Relaxed crystal structures

Ca2NiO3Br (P4/nmm), relaxed in r2SCAN+rVV10:
{"group": "P4/nmm", "origin": 2, "cell": {"a": 3.704, "c": 14.955}, "sites": [["Ca", "2c", 0.25, 0.25, 0.0853], ["Ca", "2c", 0.25, 0.25, 0.3093], ["Ni", "2c", 0.25, 0.25, 0.8091], ["O", "2c", 0.25, 0.25, 0.9358], ["O", "4f", 0.75, 0.25, 0.2101], ["Br", "2c", 0.25, 0.25, 0.5955]]}

Ca2FeO3I (P4/nmm), relaxed in r2SCAN+rVV10:
{"group": "P4/nmm", "origin": 2, "cell": {"a": 3.851, "c": 15.804}, "sites": [["Ca", "2c", 0.25, 0.25, 0.0816], ["Ca", "2c", 0.25, 0.25, 0.2897], ["Fe", "2c", 0.25, 0.25, 0.8227], ["O", "2c", 0.25, 0.25, 0.9415], ["O", "4f", 0.75, 0.25, 0.1978], ["I", "2c", 0.25, 0.25, 0.6033]]}

Ba2FeO3I (P4/nmm), relaxed in r2SCAN+rVV10:
{"group": "P4/nmm", "origin": 2, "cell": {"a": 4.06, "c": 17.306}, "sites": [["Ba", "2c", 0.25, 0.25, 0.0845], ["Ba", "2c", 0.25, 0.25, 0.3014], ["Fe", "2c", 0.25, 0.25, 0.8207], ["O", "2c", 0.25, 0.25, 0.9291], ["O", "4f", 0.75, 0.25, 0.198], ["I", "2c", 0.25, 0.25, 0.5898]]}

KBaCrO3I (P4/nmm), relaxed in r2SCAN+rVV10:
{"group": "P4/nmm", "origin": 2, "cell": {"a": 3.889, "c": 17.777}, "sites": [["Ba", "2c", 0.25, 0.25, 0.0816], ["K", "2c", 0.25, 0.25, 0.2985], ["Cr", "2c", 0.25, 0.25, 0.8203], ["O", "2c", 0.25, 0.25, 0.9248], ["O", "4f", 0.75, 0.25, 0.1891], ["I", "2c", 0.25, 0.25, 0.5908]]}

Ba2GdO3I (P4/nmm), relaxed in r2SCAN+rVV10:
{"group": "P4/nmm", "origin": 2, "cell": {"a": 4.478, "c": 16.069}, "sites": [["Ba", "2c", 0.25, 0.25, 0.0878], ["Ba", "2c", 0.25, 0.25, 0.3219], ["Gd", "2c", 0.25, 0.25, 0.8], ["O", "2c", 0.25, 0.25, 0.9347], ["O", "4f", 0.75, 0.25, 0.2207], ["I", "2c", 0.25, 0.25, 0.5816]]}

Ba2MnO3I (P4/nmm), relaxed in r2SCAN+rVV10:
{"group": "P4/nmm", "origin": 2, "cell": {"a": 4.031, "c": 17.42}, "sites": [["Ba", "2c", 0.25, 0.25, 0.0823], ["Ba", "2c", 0.25, 0.25, 0.3009], ["Mn", "2c", 0.25, 0.25, 0.8179], ["O", "2c", 0.25, 0.25, 0.9287], ["O", "4f", 0.75, 0.25, 0.1971], ["I", "2c", 0.25, 0.25, 0.5894]]}

Sr2MnO3I (P4/nmm), relaxed in r2SCAN+rVV10:
{"group": "P4/nmm", "origin": 2, "cell": {"a": 3.905, "c": 16.636}, "sites": [["Sr", "2c", 0.25, 0.25, 0.0809], ["Sr", "2c", 0.25, 0.25, 0.2956], ["Mn", "2c", 0.25, 0.25, 0.8175], ["O", "2c", 0.25, 0.25, 0.9348], ["O", "4f", 0.75, 0.25, 0.1979], ["I", "2c", 0.25, 0.25, 0.5965]]}
